Relaxed structures from a DFT study of an adlayer of CH3O on Ru(10-15)

They can include metastable forms and reference structures, such as a clean host or a free molecule. Learned potentials proposed many of the starting structures, and made any amorphous part.

A slab (C15H45O15Ru80), relaxed in rev-vdW-DF2 with the first 40 atoms held:
155
Lattice="12.5651 0 0 -1.1695 10.7792 0 0 0 25" pbc="T T F"
Ru 6.883 0.747 6
Ru 6.591 3.442 6
Ru 6.299 6.136 6
Ru 6.006 8.831 6
Ru 0.308 0.034 6.134
Ru 0.016 2.728 6.134
Ru -0.276 5.423 6.134
Ru -0.569 8.118 6.134
Ru 4.544 1.856 6.803
Ru 4.252 4.551 6.803
Ru 3.96 7.246 6.803
Ru 3.667 9.941 6.803
Ru 10.535 1.143 6.937
Ru 10.242 3.838 6.937
Ru 9.95 6.533 6.937
Ru 9.657 9.227 6.937
Ru 2.498 0.271 7.607
Ru 2.205 2.966 7.607
Ru 1.913 5.661 7.607
Ru 1.621 8.355 7.607
Ru 8.196 2.252 7.741
Ru 7.903 4.947 7.741
Ru 7.611 7.642 7.741
Ru 7.318 10.337 7.741
Ru 0.159 1.381 8.411
Ru -0.134 4.075 8.411
Ru -0.426 6.77 8.411
Ru -0.718 9.465 8.411
Ru 6.149 0.667 8.544
Ru 5.857 3.362 8.544
Ru 5.564 6.057 8.544
Ru 5.272 8.752 8.544
Ru 10.385 2.49 9.214
Ru 10.092 5.185 9.214
Ru 9.8 7.88 9.214
Ru 9.508 10.574 9.214
Ru 3.81 1.777 9.348
Ru 3.518 4.471 9.348
Ru 3.225 7.166 9.348
Ru 2.933 9.861 9.348
Ru 8.054 3.588 10.025
Ru 7.743 6.29 10.003
Ru 7.478 9.003 10.01
Ru 1.749 0.193 10.138
Ru 8.349 0.909 10.057
Ru 1.455 2.875 10.127
Ru 1.181 5.571 10.111
Ru 0.877 8.287 10.123
Ru 5.973 2.005 10.825
Ru 5.699 4.714 10.818
Ru 5.417 7.393 10.796
Ru 5.106 10.111 10.802
Ru 11.677 4.003 10.923
Ru 11.112 9.378 10.946
Ru 11.982 1.302 10.996
Ru 11.368 6.691 10.953
Ru 3.928 0.429 11.567
Ru 3.633 3.15 11.571
Ru 3.357 5.819 11.567
Ru 3.06 8.471 11.575
Ru 9.331 5.122 11.665
Ru 9.056 7.779 11.659
Ru 9.581 2.419 11.772
Ru 8.725 10.47 11.764
Ru 1.297 4.25 12.322
Ru 0.979 6.915 12.291
Ru 1.645 1.547 12.363
Ru 6.644 8.909 12.433
Ru 0.772 9.611 12.357
Ru 7.196 3.512 12.467
Ru 6.977 6.214 12.509
Ru 7.456 0.824 12.566
Ru 11.872 2.77 13.215
Ru 11.548 5.27 13.156
Ru 11.305 8.117 13.179
Ru 11.082 10.634 13.227
Ru 4.671 7.419 13.284
Ru 4.285 9.905 13.309
Ru 5.069 2.019 13.384
Ru 4.91 4.533 13.353
O 9.84 2.551 13.794
O 9.069 10.396 13.779
H 2.139 6.668 13.919
O 2.896 1.731 13.996
H 9.371 4.573 14.06
O 1.907 9.664 14.079
O 2.031 4.598 14.189
H 9.001 8.334 14.196
H 8.011 3.385 14.308
O 10.482 6.61 14.341
H 7.435 9.243 14.261
C 9.128 3.555 14.425
O 7.452 6.632 14.417
O 7.979 0.669 14.469
C 8.541 9.301 14.457
C 1.669 5.852 14.586
H 0.568 6.013 14.632
O 12.167 1.355 14.717
O 4.397 5.999 14.684
O 5.302 0.506 14.795
O 11.807 4.107 14.89
O 4.742 8.648 14.929
O 11.437 9.349 14.856
O 5.442 3.356 15.025
H 0.842 8.108 14.969
H 1.614 2.845 15.152
C 1.682 8.791 15.159
C 2.323 2.024 15.254
H 6.872 4.907 15.416
H 2.592 8.209 15.363
H 9.279 3.522 15.521
C 7.518 5.786 15.525
H 1.805 1.133 15.648
H 7.277 2.268 15.594
H 2.048 6.118 15.585
H 8.586 9.453 15.556
H 10.552 0.5 15.727
C 7.778 1.301 15.692
H 8.541 5.433 15.708
C 10.637 6.641 15.748
H 6.542 8.004 15.715
C 11.274 1.316 15.821
H 6.222 9.752 15.849
H 3.54 0.248 15.874
H 10.712 2.251 15.897
C 5.77 8.758 15.906
C 4.618 0.22 16.003
H 3.103 2.33 15.96
C 4.264 6.119 16.086
H 11.676 6.84 16.055
H 1.446 9.362 16.072
H 8.751 1.46 16.192
C -0.249 4.119 16.205
H 10.34 5.672 16.168
H 9.979 7.422 16.16
C 11.519 9.507 16.249
H 3.742 7.057 16.321
H 3.731 9.995 16.342
H 7.164 0.692 16.382
H 0.381 3.24 16.39
C 5.327 3.358 16.436
H 0.355 5.016 16.412
H 7.226 6.338 16.444
H 3.67 5.275 16.463
H -0.486 10.425 16.486
H 5.237 6.139 16.59
H 11.859 1.196 16.748
H -0.507 8.665 16.709
H 10.52 9.569 16.717
H 4.918 0.938 16.775
H 5.829 2.476 16.85
H 4.284 3.364 16.791
H 11.484 4.096 16.936
H 5.837 4.234 16.862
H 5.333 8.61 16.91

A slab (C15H45O15Ru80), relaxed in rev-vdW-DF2 with the first 40 atoms held:
155
Lattice="12.5651 0 0 -1.1695 10.7792 0 0 0 25" pbc="T T F"
Ru 6.883 0.747 6
Ru 6.591 3.442 6
Ru 6.299 6.136 6
Ru 6.006 8.831 6
Ru 0.308 0.034 6.134
Ru 0.016 2.728 6.134
Ru -0.276 5.423 6.134
Ru -0.569 8.118 6.134
Ru 4.544 1.856 6.803
Ru 4.252 4.551 6.803
Ru 3.96 7.246 6.803
Ru 3.667 9.941 6.803
Ru 10.535 1.143 6.937
Ru 10.242 3.838 6.937
Ru 9.95 6.533 6.937
Ru 9.657 9.227 6.937
Ru 2.498 0.271 7.607
Ru 2.205 2.966 7.607
Ru 1.913 5.661 7.607
Ru 1.621 8.355 7.607
Ru 8.196 2.252 7.741
Ru 7.903 4.947 7.741
Ru 7.611 7.642 7.741
Ru 7.318 10.337 7.741
Ru 0.159 1.381 8.411
Ru -0.134 4.075 8.411
Ru -0.426 6.77 8.411
Ru -0.718 9.465 8.411
Ru 6.149 0.667 8.544
Ru 5.857 3.362 8.544
Ru 5.564 6.057 8.544
Ru 5.272 8.752 8.544
Ru 10.385 2.49 9.214
Ru 10.092 5.185 9.214
Ru 9.8 7.88 9.214
Ru 9.508 10.574 9.214
Ru 3.81 1.777 9.348
Ru 3.518 4.471 9.348
Ru 3.225 7.166 9.348
Ru 2.933 9.861 9.348
Ru 8.056 3.59 10.012
Ru 7.745 6.29 10.01
Ru 7.477 9 10.019
Ru 1.752 0.196 10.13
Ru 8.351 0.906 10.054
Ru 1.469 2.868 10.119
Ru 1.177 5.58 10.089
Ru 0.873 8.286 10.099
Ru 5.98 2.005 10.827
Ru 5.697 4.727 10.832
Ru 5.413 7.389 10.806
Ru 5.106 10.109 10.8
Ru 11.669 4.011 10.925
Ru 11.116 9.38 10.949
Ru 11.985 1.298 10.991
Ru 11.368 6.697 10.95
Ru 3.061 8.493 11.539
Ru 3.934 0.441 11.571
Ru 3.65 3.152 11.582
Ru 9.347 5.117 11.652
Ru 3.351 5.805 11.709
Ru 9.069 7.778 11.658
Ru 9.583 2.42 11.758
Ru 8.733 10.473 11.765
Ru 1.278 4.187 12.26
Ru 0.982 6.915 12.259
Ru 0.787 9.597 12.336
Ru 1.645 1.542 12.356
Ru 6.635 8.906 12.441
Ru 7.234 3.507 12.458
Ru 6.986 6.223 12.514
Ru 7.456 0.805 12.562
Ru 11.909 2.761 13.211
Ru 11.594 5.28 13.167
Ru 11.363 8.114 13.177
Ru 11.108 10.64 13.228
Ru 4.689 7.403 13.325
Ru 4.28 9.902 13.305
Ru 5.099 1.997 13.377
Ru 5.035 4.535 13.393
O 2.501 6.472 13.66
O 9.87 2.565 13.784
O 9.093 10.398 13.778
O 2.849 1.724 14.034
O 1.981 9.536 14.032
H 9.427 4.595 14.056
H 1.286 4.866 14.243
H 9.061 8.34 14.213
H 8.045 3.427 14.272
O 10.545 6.626 14.348
H 7.479 9.204 14.25
C 9.169 3.576 14.407
O 7.673 6.568 14.363
O 7.997 0.652 14.466
C 8.58 9.299 14.461
C 2.159 5.467 14.592
O 12.2 1.363 14.731
O 5.279 0.516 14.789
H 2.991 4.778 14.778
O 4.917 6.036 14.849
O 11.479 9.366 14.847
O 11.897 4.149 14.906
H 0.918 7.958 14.903
O 4.704 8.684 14.936
H 1.521 3.004 14.96
O 5.182 3.303 15.075
C 1.713 8.689 15.129
C 2.306 2.285 15.208
H 6.999 4.883 15.375
H 2.623 8.146 15.408
H 7.291 2.295 15.512
H 9.295 3.533 15.505
C 7.607 5.785 15.512
H 1.833 5.944 15.533
H 8.609 9.463 15.559
H 3.415 0.238 15.661
H 10.546 0.544 15.71
C 7.772 1.324 15.659
H 6.492 8.028 15.749
H 6.244 9.793 15.744
C 11.287 1.342 15.82
H 1.846 1.502 15.838
H 3.092 2.79 15.785
H 8.611 5.474 15.837
C 10.713 6.689 15.752
C 4.468 0.294 15.933
H 10.746 2.289 15.89
C 5.753 8.827 15.887
H 11.757 6.892 16.04
H 1.401 9.285 16
H 8.734 1.488 16.183
H 10.414 5.733 16.197
C 4.432 6.166 16.175
H 10.062 7.482 16.15
C -0.988 9.564 16.233
C -0.245 4.166 16.252
H 3.772 7.04 16.262
H 7.126 0.749 16.35
H 7.181 6.356 16.363
H 3.605 10.126 16.398
H -0.413 10.483 16.436
H 0.407 3.308 16.471
C 5.394 3.343 16.476
H 0.309 5.086 16.5
H 3.868 5.281 16.49
H 4.624 1.104 16.654
H -0.461 8.727 16.714
H 10.583 9.655 16.707
H 11.855 1.205 16.756
H 5.948 2.46 16.815
H 5.975 4.227 16.771
H 11.453 4.104 16.938
H 5.276 6.303 16.871
H 5.324 8.77 16.904
H 4.433 3.367 17.024

A slab (C15H45O15Ru80), relaxed in rev-vdW-DF2 with the first 40 atoms held:
155
Lattice="12.5651 0 0 -1.1695 10.7792 0 0 0 25" pbc="T T F"
Ru 6.883 0.747 6
Ru 6.591 3.442 6
Ru 6.299 6.136 6
Ru 6.006 8.831 6
Ru 0.308 0.034 6.134
Ru 0.016 2.728 6.134
Ru -0.276 5.423 6.134
Ru -0.569 8.118 6.134
Ru 4.544 1.856 6.803
Ru 4.252 4.551 6.803
Ru 3.96 7.246 6.803
Ru 3.667 9.941 6.803
Ru 10.535 1.143 6.937
Ru 10.242 3.838 6.937
Ru 9.95 6.533 6.937
Ru 9.657 9.227 6.937
Ru 2.498 0.271 7.607
Ru 2.205 2.966 7.607
Ru 1.913 5.661 7.607
Ru 1.621 8.355 7.607
Ru 8.196 2.252 7.741
Ru 7.903 4.947 7.741
Ru 7.611 7.642 7.741
Ru 7.318 10.337 7.741
Ru 0.159 1.381 8.411
Ru -0.134 4.075 8.411
Ru -0.426 6.77 8.411
Ru -0.718 9.465 8.411
Ru 6.149 0.667 8.544
Ru 5.857 3.362 8.544
Ru 5.564 6.057 8.544
Ru 5.272 8.752 8.544
Ru 10.385 2.49 9.214
Ru 10.092 5.185 9.214
Ru 9.8 7.88 9.214
Ru 9.508 10.574 9.214
Ru 3.81 1.777 9.348
Ru 3.518 4.471 9.348
Ru 3.225 7.166 9.348
Ru 2.933 9.861 9.348
Ru 8.055 3.586 10.024
Ru 7.744 6.29 10.007
Ru 7.477 9.004 10.018
Ru 1.741 0.194 10.13
Ru 8.351 0.906 10.075
Ru 1.448 2.877 10.12
Ru 1.183 5.573 10.105
Ru 0.88 8.288 10.12
Ru 5.979 2.002 10.824
Ru 5.706 4.71 10.814
Ru 5.414 7.392 10.805
Ru 5.112 10.107 10.818
Ru 11.683 4.004 10.92
Ru 11.109 9.379 10.947
Ru 11.979 1.303 10.996
Ru 11.367 6.696 10.95
Ru 3.922 0.413 11.549
Ru 3.633 3.149 11.548
Ru 3.366 5.827 11.545
Ru 3.066 8.467 11.575
Ru 9.338 5.122 11.663
Ru 9.059 7.782 11.659
Ru 9.586 2.428 11.785
Ru 8.722 10.468 11.788
Ru 1.635 1.56 12.344
Ru 1.324 4.264 12.311
Ru 0.968 6.916 12.289
Ru 0.768 9.605 12.347
Ru 7.206 3.498 12.478
Ru 6.97 6.198 12.507
Ru 6.639 8.907 12.456
Ru 7.462 0.818 12.59
Ru 11.572 5.27 13.147
Ru 11.902 2.793 13.213
Ru 11.297 8.124 13.184
Ru 11.08 10.636 13.226
Ru 5.078 1.983 13.335
Ru 4.934 4.56 13.34
Ru 4.687 7.365 13.325
Ru 4.281 9.905 13.329
O 9.867 2.58 13.809
O 9.065 10.447 13.817
O 2.88 1.888 13.93
O 1.965 9.582 14.014
H 9.324 4.583 14.098
H 2.648 6.702 14.117
O 2.174 4.665 14.15
H 0.849 6.318 14.206
H 8.993 8.375 14.169
O 7.678 6.648 14.322
H 8.028 3.326 14.39
O 10.528 6.591 14.351
H 7.459 9.306 14.384
C 9.136 3.559 14.473
C 1.905 5.96 14.51
C 8.575 9.336 14.509
O 7.568 0.791 14.639
O 12.272 1.379 14.693
O 4.981 0.495 14.752
O 4.855 5.951 14.827
O 5.032 3.286 14.946
O 11.886 4.15 14.88
O 4.619 8.626 14.935
O 11.438 9.338 14.873
H 0.894 8.201 15.139
H 9.505 1.06 15.234
C 1.729 8.91 15.225
C 2.515 1.749 15.282
H 1.453 1.976 15.383
H 2.635 8.372 15.538
H 2.678 0.719 15.629
C 8.509 0.953 15.649
H 9.351 3.532 15.558
H 1.866 6.109 15.603
C 7.724 6.201 15.632
H 8.743 9.442 15.597
C 10.758 6.611 15.746
H 6.404 7.956 15.726
H 8.357 5.309 15.769
C 11.614 1.405 15.944
H 6.621 2.391 15.891
H 3.106 2.456 15.887
C 5.622 8.683 15.942
H 10.914 2.246 16.005
C 5.993 3.277 15.994
H 1.032 3.698 15.99
H 6.62 4.169 15.958
H 6.731 5.978 16.044
H 11.814 6.806 15.991
H 1.479 9.635 16.02
H 6.055 9.684 15.962
H 11.062 0.478 16.129
C 0.074 4.221 16.08
C 4.27 5.823 16.116
C 5.14 0.411 16.152
H 3.61 4.944 16.155
H 10.472 5.641 16.178
H 10.144 7.402 16.196
H 8.298 1.84 16.284
H 8.16 6.993 16.275
C -1.002 9.461 16.267
H 8.511 0.09 16.35
H 0.285 5.263 16.352
H 3.705 6.733 16.364
H 6.188 0.491 16.465
H 3.563 10.229 16.495
H -0.467 10.39 16.514
H 4.565 1.213 16.631
H 12.37 1.524 16.742
H -0.422 8.627 16.692
H 10.58 9.472 16.775
H 12.047 3.79 16.906
H 5.068 5.706 16.87
H 5.164 8.462 16.923
H 5.467 3.248 16.966

A slab (C16H48O16Ru80), relaxed in rev-vdW-DF2 with the first 40 atoms held:
160
Lattice="12.5651 0 0 -1.1695 10.7792 0 0 0 25" pbc="T T F"
Ru 6.883 0.747 6
Ru 6.591 3.442 6
Ru 6.299 6.136 6
Ru 6.006 8.831 6
Ru 0.308 0.034 6.134
Ru 0.016 2.728 6.134
Ru -0.276 5.423 6.134
Ru -0.569 8.118 6.134
Ru 4.544 1.856 6.803
Ru 4.252 4.551 6.803
Ru 3.96 7.246 6.803
Ru 3.667 9.941 6.803
Ru 10.535 1.143 6.937
Ru 10.242 3.838 6.937
Ru 9.95 6.533 6.937
Ru 9.657 9.227 6.937
Ru 2.498 0.271 7.607
Ru 2.205 2.966 7.607
Ru 1.913 5.661 7.607
Ru 1.621 8.355 7.607
Ru 8.196 2.252 7.741
Ru 7.903 4.947 7.741
Ru 7.611 7.642 7.741
Ru 7.318 10.337 7.741
Ru 0.159 1.381 8.411
Ru -0.134 4.075 8.411
Ru -0.426 6.77 8.411
Ru -0.718 9.465 8.411
Ru 6.149 0.667 8.544
Ru 5.857 3.362 8.544
Ru 5.564 6.057 8.544
Ru 5.272 8.752 8.544
Ru 10.385 2.49 9.214
Ru 10.092 5.185 9.214
Ru 9.8 7.88 9.214
Ru 9.508 10.574 9.214
Ru 3.81 1.777 9.348
Ru 3.518 4.471 9.348
Ru 3.225 7.166 9.348
Ru 2.933 9.861 9.348
Ru 8.347 0.9 9.983
Ru 8.053 3.614 10.022
Ru 7.761 6.296 10.007
Ru 7.462 8.996 10.033
Ru 1.783 0.192 10.137
Ru 1.474 2.891 10.133
Ru 1.188 5.57 10.111
Ru 0.904 8.285 10.107
Ru 5.983 2.014 10.782
Ru 5.681 4.712 10.815
Ru 5.376 7.394 10.841
Ru 5.106 10.083 10.773
Ru 11.371 6.704 10.917
Ru 11.079 9.397 10.948
Ru 11.959 1.299 11.009
Ru 11.672 3.967 11.013
Ru 3.913 0.407 11.638
Ru 3.681 3.11 11.592
Ru 3.063 8.507 11.612
Ru 9.579 2.398 11.653
Ru 9.299 5.104 11.744
Ru 3.398 5.817 11.743
Ru 9.067 7.809 11.655
Ru 8.793 10.499 11.755
Ru 1.613 1.552 12.297
Ru 1.297 4.207 12.345
Ru 0.944 6.936 12.264
Ru 0.673 9.617 12.324
Ru 7.53 0.79 12.384
Ru 6.961 6.23 12.431
Ru 7.215 3.522 12.473
Ru 6.672 8.886 12.54
Ru 11.286 7.989 13.15
Ru 11.545 5.439 13.21
Ru 11.092 10.665 13.242
Ru 5.267 1.789 13.277
Ru 4.315 10.078 13.293
Ru 5.105 4.611 13.409
Ru 4.829 7.375 13.43
Ru 12.061 2.609 13.532
O 10.12 2.151 13.569
O 2.624 5.275 13.593
O 7.706 10.467 13.58
O 9.526 5.356 13.788
H 1.797 7.285 13.895
H 8.964 7.37 14.037
O 1.425 2.903 14.068
H 7.71 6.093 14.405
C 1.944 6.232 14.36
C 8.805 6.35 14.443
O 10.182 9.194 14.431
O 0.437 9.87 14.364
O 3.432 8.678 14.55
H 8.349 2.137 14.567
O 4.232 2.886 14.613
O 6.814 3.884 14.57
C 9.352 2.571 14.674
H 9.292 3.654 14.681
H 1.023 5.782 14.718
O 6.219 0.549 14.85
O 6.206 8.341 14.753
H 2.253 10.769 14.822
O 11.719 4.179 14.919
O 11.658 6.921 14.915
H 1.984 1.001 15.042
O 12.113 1.175 15.023
O 4.77 5.925 15.032
C 8.016 10.561 14.958
H 10.137 0.3 15.063
C 1.198 10.761 15.143
H 2.574 6.553 15.193
H 2.612 3.998 15.302
H 8.393 0.336 15.45
C 1.736 3.361 15.386
H 8.079 9.566 15.378
H 9.075 6.371 15.513
H 9.806 2.192 15.599
H 0.893 3.928 15.778
H 0.628 7.987 15.846
C 10.42 9.137 15.826
C 7.306 4.056 15.876
H 8.249 4.616 15.922
C 6.762 7.788 15.922
H 1.953 2.508 16.037
C 4.455 2.579 15.976
H 6.604 6.704 15.991
C -0.083 7.167 16.039
H 7.846 7.971 15.987
C 3.456 8.732 15.96
H 11.471 9.337 16.062
C 6.387 0.368 16.242
H 4.062 1.573 16.186
H 5.512 2.612 16.247
C 11.169 4.397 16.201
H 10.584 5.328 16.206
H 10.142 8.137 16.189
H 1.133 10.456 16.208
H 0.479 6.27 16.342
H 3.08 9.695 16.318
H 9.797 9.874 16.346
C 12.156 1.297 16.425
H 7.49 3.082 16.37
C 4.384 5.763 16.378
H 2.783 7.957 16.368
H 4.46 8.577 16.368
H 5.719 10.188 16.425
H 10.524 3.577 16.542
H 6.583 4.606 16.493
H 3.311 5.519 16.501
H 3.909 3.279 16.622
H 7.029 1.169 16.651
H -0.109 2.306 16.733
H 5.448 0.38 16.816
H 6.317 8.255 16.827
H 0.319 0.588 16.856
H 11.168 1.09 16.885
H 4.949 4.952 16.855
H -0.699 7.438 16.915
H 11.976 4.511 16.954
H 4.59 6.676 16.955

A slab (C16H48O16Ru80), relaxed in rev-vdW-DF2 with the first 40 atoms held:
160
Lattice="12.5651 0 0 -1.1695 10.7792 0 0 0 25" pbc="T T F"
Ru 6.883 0.747 6
Ru 6.591 3.442 6
Ru 6.299 6.136 6
Ru 6.006 8.831 6
Ru 0.308 0.034 6.134
Ru 0.016 2.728 6.134
Ru -0.276 5.423 6.134
Ru -0.569 8.118 6.134
Ru 4.544 1.856 6.803
Ru 4.252 4.551 6.803
Ru 3.96 7.246 6.803
Ru 3.667 9.941 6.803
Ru 10.535 1.143 6.937
Ru 10.242 3.838 6.937
Ru 9.95 6.533 6.937
Ru 9.657 9.227 6.937
Ru 2.498 0.271 7.607
Ru 2.205 2.966 7.607
Ru 1.913 5.661 7.607
Ru 1.621 8.355 7.607
Ru 8.196 2.252 7.741
Ru 7.903 4.947 7.741
Ru 7.611 7.642 7.741
Ru 7.318 10.337 7.741
Ru 0.159 1.381 8.411
Ru -0.134 4.075 8.411
Ru -0.426 6.77 8.411
Ru -0.718 9.465 8.411
Ru 6.149 0.667 8.544
Ru 5.857 3.362 8.544
Ru 5.564 6.057 8.544
Ru 5.272 8.752 8.544
Ru 10.385 2.49 9.214
Ru 10.092 5.185 9.214
Ru 9.8 7.88 9.214
Ru 9.508 10.574 9.214
Ru 3.81 1.777 9.348
Ru 3.518 4.471 9.348
Ru 3.225 7.166 9.348
Ru 2.933 9.861 9.348
Ru 8.348 0.9 9.983
Ru 8.053 3.615 10.022
Ru 7.761 6.296 10.007
Ru 7.462 8.996 10.032
Ru 1.784 0.193 10.138
Ru 1.474 2.892 10.133
Ru 1.188 5.571 10.111
Ru 0.903 8.286 10.107
Ru 5.983 2.014 10.782
Ru 5.681 4.712 10.815
Ru 5.376 7.394 10.842
Ru 5.104 10.083 10.773
Ru 11.371 6.704 10.917
Ru 11.079 9.398 10.948
Ru 11.959 1.3 11.01
Ru 11.672 3.969 11.013
Ru 3.915 0.408 11.64
Ru 3.681 3.11 11.591
Ru 3.062 8.508 11.613
Ru 9.58 2.399 11.653
Ru 9.299 5.105 11.745
Ru 3.399 5.818 11.742
Ru 9.068 7.81 11.654
Ru 8.793 10.499 11.755
Ru 1.614 1.554 12.298
Ru 1.297 4.209 12.346
Ru 0.944 6.936 12.264
Ru 0.673 9.618 12.324
Ru 7.531 0.788 12.384
Ru 6.959 6.228 12.432
Ru 7.215 3.522 12.473
Ru 6.67 8.892 12.53
Ru 11.285 7.99 13.149
Ru 11.542 5.441 13.212
Ru 11.092 10.666 13.243
Ru 5.268 1.793 13.279
Ru 4.318 10.075 13.295
Ru 5.104 4.603 13.408
Ru 4.834 7.384 13.434
Ru 12.058 2.611 13.531
O 10.118 2.152 13.569
O 2.625 5.277 13.592
O 7.706 10.469 13.581
O 9.521 5.36 13.789
H 1.8 7.291 13.887
H 8.959 7.375 14.035
O 1.421 2.907 14.068
H 7.702 6.1 14.401
C 1.945 6.239 14.355
C 8.799 6.356 14.44
O 10.182 9.195 14.43
O 0.436 9.876 14.363
H 8.348 2.14 14.569
O 4.224 2.877 14.618
O 6.807 3.87 14.571
O 3.424 8.684 14.556
C 9.351 2.574 14.674
H 9.291 3.658 14.68
H 1.023 5.79 14.714
O 6.217 0.549 14.85
O 6.202 8.345 14.765
H 2.254 10.768 14.821
O 11.712 4.18 14.92
O 11.657 6.922 14.915
H 1.992 1.012 15.026
O 12.108 1.177 15.021
O 4.78 5.927 15.021
C 8.016 10.563 14.959
H 10.137 0.301 15.064
C 1.198 10.771 15.138
H 2.572 6.565 15.186
H 2.612 3.996 15.302
H 8.394 0.34 15.45
C 1.732 3.366 15.386
H 8.076 9.568 15.38
H 9.065 6.378 15.511
H 9.806 2.197 15.599
H 0.891 3.94 15.774
H 0.628 7.987 15.845
C 10.421 9.138 15.825
C 7.301 4.055 15.875
H 8.24 4.623 15.914
C 6.753 7.789 15.935
H 1.94 2.512 16.039
C 4.448 2.573 15.982
H 6.607 6.704 15.996
C -0.083 7.167 16.038
H 7.834 7.984 16.01
C 3.446 8.739 15.966
H 11.472 9.339 16.06
C 6.387 0.368 16.241
H 4.056 1.567 16.196
C 11.167 4.401 16.204
H 10.587 5.336 16.211
H 10.143 8.139 16.189
H 1.126 10.477 16.206
H 5.503 2.61 16.253
H 0.479 6.27 16.341
H 3.066 9.702 16.323
H 9.798 9.875 16.345
C 12.152 1.3 16.424
H 7.494 3.085 16.373
C 4.381 5.765 16.364
H 2.776 7.963 16.375
H 4.45 8.588 16.376
H 5.722 10.189 16.422
H 10.518 3.585 16.545
H 6.575 4.603 16.49
H 3.307 5.522 16.478
H 3.899 3.273 16.626
H 7.027 1.171 16.651
H -0.117 2.311 16.731
H 5.448 0.376 16.816
H 4.941 4.952 16.845
H 6.296 8.244 16.84
H 0.318 0.593 16.854
H 11.165 1.089 16.884
H 4.583 6.677 16.943
H -0.699 7.438 16.914
H 11.977 4.509 16.954

A slab (C16H48O16Ru80), relaxed in rev-vdW-DF2 with the first 40 atoms held:
160
Lattice="12.5651 0 0 -1.1695 10.7792 0 0 0 25" pbc="T T F"
Ru 6.883 0.747 6
Ru 6.591 3.442 6
Ru 6.299 6.136 6
Ru 6.006 8.831 6
Ru 0.308 0.034 6.134
Ru 0.016 2.728 6.134
Ru -0.276 5.423 6.134
Ru -0.569 8.118 6.134
Ru 4.544 1.856 6.803
Ru 4.252 4.551 6.803
Ru 3.96 7.246 6.803
Ru 3.667 9.941 6.803
Ru 10.535 1.143 6.937
Ru 10.242 3.838 6.937
Ru 9.95 6.533 6.937
Ru 9.657 9.227 6.937
Ru 2.498 0.271 7.607
Ru 2.205 2.966 7.607
Ru 1.913 5.661 7.607
Ru 1.621 8.355 7.607
Ru 8.196 2.252 7.741
Ru 7.903 4.947 7.741
Ru 7.611 7.642 7.741
Ru 7.318 10.337 7.741
Ru 0.159 1.381 8.411
Ru -0.134 4.075 8.411
Ru -0.426 6.77 8.411
Ru -0.718 9.465 8.411
Ru 6.149 0.667 8.544
Ru 5.857 3.362 8.544
Ru 5.564 6.057 8.544
Ru 5.272 8.752 8.544
Ru 10.385 2.49 9.214
Ru 10.092 5.185 9.214
Ru 9.8 7.88 9.214
Ru 9.508 10.574 9.214
Ru 3.81 1.777 9.348
Ru 3.518 4.471 9.348
Ru 3.225 7.166 9.348
Ru 2.933 9.861 9.348
Ru 8.352 0.904 10.008
Ru 8.075 3.593 10.03
Ru 7.774 6.287 10.004
Ru 7.465 8.985 10.033
Ru 1.767 0.195 10.104
Ru 1.476 2.912 10.124
Ru 1.18 5.573 10.146
Ru 0.899 8.272 10.133
Ru 5.954 1.991 10.818
Ru 5.689 4.694 10.784
Ru 5.414 7.403 10.774
Ru 5.097 10.083 10.825
Ru 11.947 1.28 10.935
Ru 11.671 3.992 10.957
Ru 11.367 6.705 10.956
Ru 11.082 9.375 10.959
Ru 3.66 3.109 11.613
Ru 3.322 5.808 11.616
Ru 3.087 8.507 11.599
Ru 3.964 0.42 11.723
Ru 9.287 5.075 11.739
Ru 8.788 10.481 11.674
Ru 9.606 2.389 11.755
Ru 9.075 7.806 11.763
Ru 1.512 1.566 12.272
Ru 0.97 6.909 12.328
Ru 0.697 9.59 12.345
Ru 7.55 0.783 12.418
Ru 1.272 4.255 12.382
Ru 6.93 6.199 12.399
Ru 7.224 3.475 12.455
Ru 6.691 8.938 12.577
Ru 11.879 2.655 13.227
Ru 11.525 5.303 13.235
Ru 11.343 8.057 13.183
Ru 11.019 10.776 13.243
Ru 4.936 4.744 13.277
Ru 4.625 7.184 13.276
Ru 5.403 1.901 13.383
Ru 4.523 10.017 13.427
O 8.024 7.617 13.56
O 2.035 10.672 13.582
O 9.508 5.35 13.71
O 9.889 2.328 13.818
H 2.408 1.931 13.865
O 0.751 8.284 14.034
H 10.074 0.265 14.16
C 2.558 0.883 14.341
O 1.896 4.225 14.268
H 8.459 1.003 14.434
C 9.548 1.178 14.524
O 7.093 2.598 14.455
O 4.405 3.321 14.609
H 7.713 5.022 14.607
O 3.637 8.324 14.618
H 1.64 0.448 14.721
O 6.154 9.38 14.679
O 11.916 4.014 14.834
C 8.786 4.895 14.817
H 0.932 5.98 14.845
O 5.697 6.053 14.83
O 11.285 6.72 14.85
O 10.841 9.498 14.842
O 12.245 1.368 14.883
H 2.706 6.015 14.894
C 8.457 7.893 14.877
H 8.684 8.954 14.913
H 9.006 3.847 14.999
O 5.318 0.521 15.074
C 1.821 5.368 15.063
H 9.369 7.326 15.067
H 3.203 1.214 15.16
C 1.07 8.715 15.337
H 1.937 9.37 15.273
H 9.773 1.309 15.598
H 7.658 7.645 15.579
H 9.035 5.506 15.7
H 0.219 9.266 15.751
H 1.08 2.508 15.913
C 7.169 2.746 15.853
C 6.614 10.015 15.851
H 7.705 10.124 15.866
H 7.335 0.227 15.971
C 4.046 3.5 15.957
H 1.308 7.849 15.968
C 3.879 8.085 15.993
C 0.44 1.619 16.052
H 10.729 2.892 16.126
C 11.266 3.85 16.075
H 3.761 4.542 16.124
H 1.775 5.08 16.136
H 8.201 2.588 16.213
H 3.166 2.881 16.203
H 6.846 3.738 16.189
C 5.987 6.057 16.213
C 11.505 6.802 16.235
H 3.71 7.024 16.223
C 10.424 9.738 16.168
H 9.816 10.652 16.241
H 1.071 0.763 16.338
H 6.54 1.993 16.339
H 10.552 4.644 16.277
H 4.895 8.361 16.276
C 4.845 0.348 16.392
H 6.911 5.494 16.415
H 2.686 10.642 16.44
H -0.779 7.811 16.543
H 4.866 3.256 16.649
H -0.261 6.12 16.565
H 6.168 7.082 16.566
H 3.18 8.665 16.608
H 9.834 8.893 16.559
H 6.356 9.406 16.742
H 5.184 5.633 16.838
H 10.582 6.543 16.798
H 11.286 9.866 16.85
H 4.75 1.32 16.899
H 12.328 1.788 16.903
H 12.024 3.874 16.879
H 4.377 10.518 16.985
